Relaxed structures: Fm-3m CaF2(110) on I-42d CuGaS2(110)

2 cells of CaF2(110) on 1 of CuGaS2(110), with [1-12] along [1-11]; the film is strained by −2.2% and −3.6% in the plane and +2.6% along its normal. The learned potential PET-MAD placed the film on the substrate, for up to three pairs of terminations. DFT then relaxed up to 6 Å on each side of the interface, with the rest of the substrate held and the rest of the film rigid, and the same atoms of each slab alone.

The interface (20 Ca, 12 Cu, 40 F, 12 Ga and 24 S atoms), relaxed in r2SCAN+rVV10:
108
Lattice="6.4373 0 0 -2.0646 6.0972 0 0 0 56" pbc="T T F"
S 3.248 2.337 7.419
S -1.048 5.406 7.743
Ga 2.928 0.373 8.264
Cu 5.068 3.237 8.272
Cu 2.353 2.87 9.44
S 2.195 5.25 9.618
Ga 4.312 6.092 9.616
S 0.088 2.283 9.651
S 3.263 2.287 11.485
Ga -1.013 3.061 11.495
S -1.018 5.346 11.502
Cu 1.143 6.093 11.48
Cu 0 0 13.371
S 0.029 2.285 13.373
Ga 2.186 3.049 13.371
S 2.218 5.337 13.369
Ga 3.219 0 15.247
S 3.25 2.288 15.248
Cu -1.032 3.049 15.247
S -1.003 5.334 15.245
Ga 0 0 17.123
S 0.031 2.288 17.121
Cu 2.186 3.049 17.123
S 2.216 5.334 17.124
Cu 3.219 0 18.998
S 3.248 2.285 18.997
Ga -1.032 3.049 18.998
S -1.001 5.337 19
Cu 0 0 20.874
S 0.029 2.285 20.876
Ga 2.186 3.049 20.874
S 2.218 5.337 20.872
Ga 3.219 0 22.75
Cu -1.032 3.049 22.75
S -1.003 5.334 22.748
S 3.25 2.288 22.752
Ga 0.003 0.001 24.618
S 0.016 2.288 24.625
Cu 2.175 3.046 24.626
S 2.221 5.334 24.629
S 3.201 2.276 26.525
Ga 5.352 3.041 26.486
S -0.94 5.328 26.473
Cu 1.246 6.08 26.56
Cu 6.141 0.106 27.912
Ga 2.051 3.176 28.292
S -0.051 2.285 28.389
S 2.153 5.363 28.518
F 2.884 2.429 29.837
Ca 2.817 0.157 30.811
Ca 5.039 3.323 30.806
F -1.41 5.588 30.785
F 0.742 3.985 30.954
F 4.761 1.168 31.097
Ca 6.001 0.262 32.696
F 1.791 1.1 32.665
F 3.845 3.975 32.652
F -0.424 2.576 32.872
Ca 1.68 3.346 32.875
F 1.748 5.589 32.857
Ca 2.761 0.289 34.735
Ca 4.928 3.314 34.738
F -1.481 5.62 34.668
F 4.926 1.023 34.756
F 2.761 2.58 34.767
F 0.655 4.091 34.797
Ca 5.965 0.28 36.704
F 1.7 1.031 36.703
F -0.457 2.578 36.704
Ca 1.714 3.329 36.704
F 3.886 4.08 36.703
F 1.73 5.627 36.704
Ca 2.746 0.28 38.673
F 4.918 1.031 38.672
F 2.762 2.578 38.672
Ca 4.933 3.329 38.673
F 0.667 4.08 38.672
F -1.489 5.627 38.672
Ca 5.965 0.28 40.641
F 1.7 1.031 40.64
F -0.457 2.578 40.64
Ca 1.714 3.329 40.641
F 3.886 4.08 40.64
F 1.73 5.627 40.64
Ca 2.746 0.28 42.609
F 4.918 1.031 42.608
F 2.762 2.578 42.608
Ca 4.933 3.329 42.609
F 0.667 4.08 42.608
F -1.489 5.627 42.608
Ca 5.967 0.279 44.558
F 1.706 1.028 44.585
F -0.456 2.579 44.585
Ca 1.716 3.328 44.558
F 3.892 4.077 44.585
F 1.73 5.628 44.585
F 4.918 1.033 46.525
F 2.769 2.575 46.522
F 0.667 4.082 46.525
F -1.482 5.624 46.522
Ca 2.75 0.279 46.615
Ca 4.936 3.327 46.615
Ca 5.972 0.279 48.359
Ca 1.721 3.328 48.359
F 1.669 1.057 48.536
F -0.409 2.548 48.536
F 3.856 4.106 48.536
F 1.777 5.597 48.536

The strained slab of Fm-3m CaF2(110) alone (20 Ca and 40 F atoms), relaxed in r2SCAN+rVV10:
60
Lattice="6.4373 0 0 -2.0646 6.0972 0 0 0 32" pbc="T T F"
F 4.889 1.061 7.143
F 2.807 2.554 7.144
F 0.639 4.109 7.144
F -1.444 5.603 7.144
Ca 2.755 0.284 7.304
Ca 4.941 3.332 7.304
Ca 5.972 0.284 9.056
F 1.703 1.038 9.143
F -0.447 2.579 9.145
Ca 1.721 3.333 9.056
F 3.889 4.087 9.143
F 1.74 5.628 9.145
Ca 2.751 0.285 11.107
F 4.924 1.035 11.079
F 2.765 2.583 11.079
Ca 4.938 3.333 11.107
F 0.673 4.084 11.079
F -1.486 5.632 11.079
Ca 5.968 0.285 13.049
F 1.703 1.037 13.048
F -0.454 2.583 13.049
Ca 1.717 3.334 13.049
F 3.889 4.085 13.048
F 1.733 5.632 13.049
Ca 2.749 0.285 15.018
F 4.921 1.037 15.017
F 2.765 2.583 15.017
Ca 4.936 3.334 15.018
F 0.671 4.085 15.017
F -1.486 5.632 15.017
Ca 5.968 0.285 16.986
F 1.703 1.037 16.985
F -0.454 2.583 16.985
Ca 1.717 3.334 16.986
F 3.889 4.085 16.985
F 1.733 5.632 16.985
Ca 2.749 0.285 18.954
F 4.921 1.037 18.953
F 2.765 2.583 18.953
Ca 4.936 3.334 18.954
F 0.671 4.085 18.953
F -1.486 5.632 18.953
Ca 5.97 0.285 20.903
F 1.709 1.033 20.93
F -0.453 2.584 20.93
Ca 1.719 3.333 20.903
F 3.895 4.082 20.93
F 1.734 5.633 20.93
F 4.921 1.038 22.87
F 2.772 2.58 22.867
F 0.67 4.087 22.87
F -1.479 5.629 22.867
Ca 2.753 0.284 22.96
Ca 4.939 3.333 22.96
Ca 5.975 0.284 24.704
Ca 1.724 3.333 24.704
F 1.673 1.062 24.881
F -0.406 2.554 24.881
F 3.859 4.111 24.881
F 1.78 5.602 24.881
